Relaxed structures: CaMn2NAs

One point defect at a time was put into CaMn2NAs: Ca vacancy; Mn-on-As antisite. The perfect cell has 30 atoms. Its lattice was held, and the atoms relaxed.

CaMn2NAs (Cmcm), spin-polarized, relaxed in r2SCAN+rVV10:
{"group": "Cmcm", "cell": {"a": 3.743, "b": 11.582, "c": 7.231}, "sites": [["As", "4c", 0, 0.263, 0.25], ["Ca", "4c", 0, 0.466, 0.75], ["Mn", "8f", 0, 0.1579, 0.5528], ["N", "4a", 0, 0, 0]]}

A neutral Ca vacancy in CaMn2NAs (Cmcm), 30-atom cell, spin-polarized, relaxed in r2SCAN:
29
Lattice="0 0 7.258 5.6436 5.8319 0 -5.6436 5.8319 0" pbc="T T T"
N 1.881 5.828 0.003
Mn 0.039 1.764 0.402
Mn -1.92 7.596 0.402
Mn 1.881 7.658 0.408
As -1.849 2.769 1.818
As 1.881 2.781 1.829
Ca -0.03 5.441 1.814
Ca 3.792 5.441 1.814
As -0.032 8.601 1.818
Mn 0.033 1.775 3.221
Mn -1.914 7.607 3.221
Mn 1.881 7.669 3.217
N 1.881 5.841 3.627
N -1.706 5.865 3.727
N 5.468 5.865 3.727
Mn -1.881 4.045 3.998
Mn 1.881 4.014 4.016
Mn -0.001 9.877 3.998
As 0.01 3.042 5.444
Ca -3.762 6.218 5.441
Ca 0.038 6.248 5.444
Ca 3.724 6.248 5.444
As -1.892 8.874 5.444
As 1.881 8.936 5.445
Mn -1.877 4.035 6.889
Mn 1.881 4.001 6.878
Mn -0.004 9.866 6.889
N -1.709 5.845 7.154
N 5.471 5.845 7.154

A neutral Ca vacancy in CaMn2NAs (Cmcm), 30-atom cell, spin-polarized, relaxed in PBEsol:
{"group": "Amm2", "cell": {"a": 7.027, "b": 11.029, "c": 10.633}, "sites": [["As", "2a", 0, 0, 0.0519], ["As", "2b", 0.5, 0, 0.6022], ["As", "4d", 0, 0.1637, 0.5732], ["As", "4e", 0.5, 0.1675, 0.0983], ["Ca", "2b", 0.5, 0, 0.8744], ["Ca", "4d", 0, 0.1672, 0.2926], ["Ca", "4e", 0.5, 0.163, 0.3739], ["Mn", "4c", 0.1961, 0, 0.4958], ["Mn", "4c", 0.3006, 0, 0.1671], ["Mn", "8f", 0.1956, 0.1703, 0.995], ["Mn", "8f", 0.304, 0.1676, 0.6736], ["N", "4c", 0.2477, 0, 0.3312], ["N", "8f", 0.256, 0.1748, 0.835]]}

A neutral Ca vacancy in CaMn2NAs (Cmcm), 30-atom cell, spin-polarized, relaxed in r2SCAN+rVV10:
29
Lattice="0 0 7.2314 5.6139 5.7911 0 -5.6139 5.7911 0" pbc="T T T"
N 1.871 5.781 0.006
Mn 0.043 1.757 0.398
Mn -1.914 7.548 0.398
Mn 1.871 7.608 0.406
As -1.841 2.752 1.812
As 1.871 2.766 1.833
Ca -0.03 5.398 1.806
Ca 3.772 5.398 1.806
As -0.031 8.543 1.812
Mn 0.031 1.774 3.207
Mn -1.902 7.565 3.207
Mn 1.871 7.626 3.203
N 1.871 5.807 3.614
N -1.703 5.832 3.71
N 5.445 5.832 3.71
Mn -1.873 4.012 3.983
Mn 1.871 3.984 4.008
Mn 0.002 9.803 3.983
As 0.009 3.019 5.422
Ca -3.743 6.177 5.421
Ca 0.038 6.208 5.426
Ca 3.705 6.208 5.426
As -1.881 8.81 5.422
As 1.871 8.867 5.424
Mn -1.869 3.994 6.862
Mn 1.871 3.96 6.855
Mn -0.003 9.785 6.862
N -1.709 5.795 7.128
N 5.452 5.795 7.128

A neutral Mn-on-As antisite in CaMn2NAs (Cmcm), 30-atom cell, spin-polarized, relaxed in r2SCAN:
30
Lattice="0 0 7.258 5.6436 5.8319 0 -5.6436 5.8319 0" pbc="T T T"
N 1.881 5.714 0.032
Mn 0.016 1.827 0.343
Mn -1.898 7.659 0.343
Mn 1.881 7.583 0.38
As -1.886 2.764 1.827
Ca -3.762 5.428 1.766
Ca -0.013 5.433 1.82
Ca 3.775 5.434 1.82
As 0.005 8.595 1.827
Mn 1.881 2.703 1.978
Mn 0.017 1.867 3.201
Mn -1.898 7.699 3.201
Mn 1.881 7.672 3.246
N 0.009 0.07 3.595
N 1.881 5.839 3.638
N -1.89 5.902 3.595
Mn -1.91 4.044 3.993
Mn 0.028 9.876 3.993
Mn 1.881 4.066 4.147
As -0.046 3.082 5.405
Ca -3.762 6.298 5.409
As -1.835 8.914 5.405
Ca -0.006 6.22 5.456
Ca 3.769 6.22 5.456
As 1.881 8.892 5.452
Mn -1.877 3.986 6.875
Mn -0.005 9.818 6.875
Mn 1.881 3.862 6.975
N -1.853 5.83 7.223
N 5.615 5.83 7.223

A neutral Mn-on-As antisite in CaMn2NAs (Cmcm), 30-atom cell, spin-polarized, relaxed in r2SCAN+rVV10:
30
Lattice="0 0 7.2314 5.6139 5.7911 0 -5.6139 5.7911 0" pbc="T T T"
N 1.871 5.672 0.031
Mn 0.016 1.82 0.344
Mn -1.887 7.611 0.344
Mn 1.871 7.535 0.376
As -1.879 2.745 1.824
Ca -3.743 5.385 1.759
Ca -0.01 5.39 1.814
Ca 3.753 5.39 1.814
As 0.008 8.536 1.824
Mn 1.871 2.678 1.969
Mn 0.012 1.866 3.186
Mn 1.871 7.627 3.235
Mn -1.883 7.657 3.186
N 0.012 0.074 3.581
N 1.871 5.798 3.621
N -1.883 5.865 3.581
Mn -1.899 4.012 3.978
Mn 0.027 9.803 3.978
Mn 1.871 4.028 4.122
As -0.043 3.061 5.386
Ca -0.004 6.181 5.437
Ca 3.746 6.181 5.437
Ca -3.743 6.258 5.39
As 1.871 8.83 5.432
As -1.828 8.853 5.386
Mn -1.866 3.95 6.851
Mn -0.006 9.741 6.851
Mn 1.871 3.822 6.955
N -1.842 5.787 7.196
N 5.585 5.787 7.196
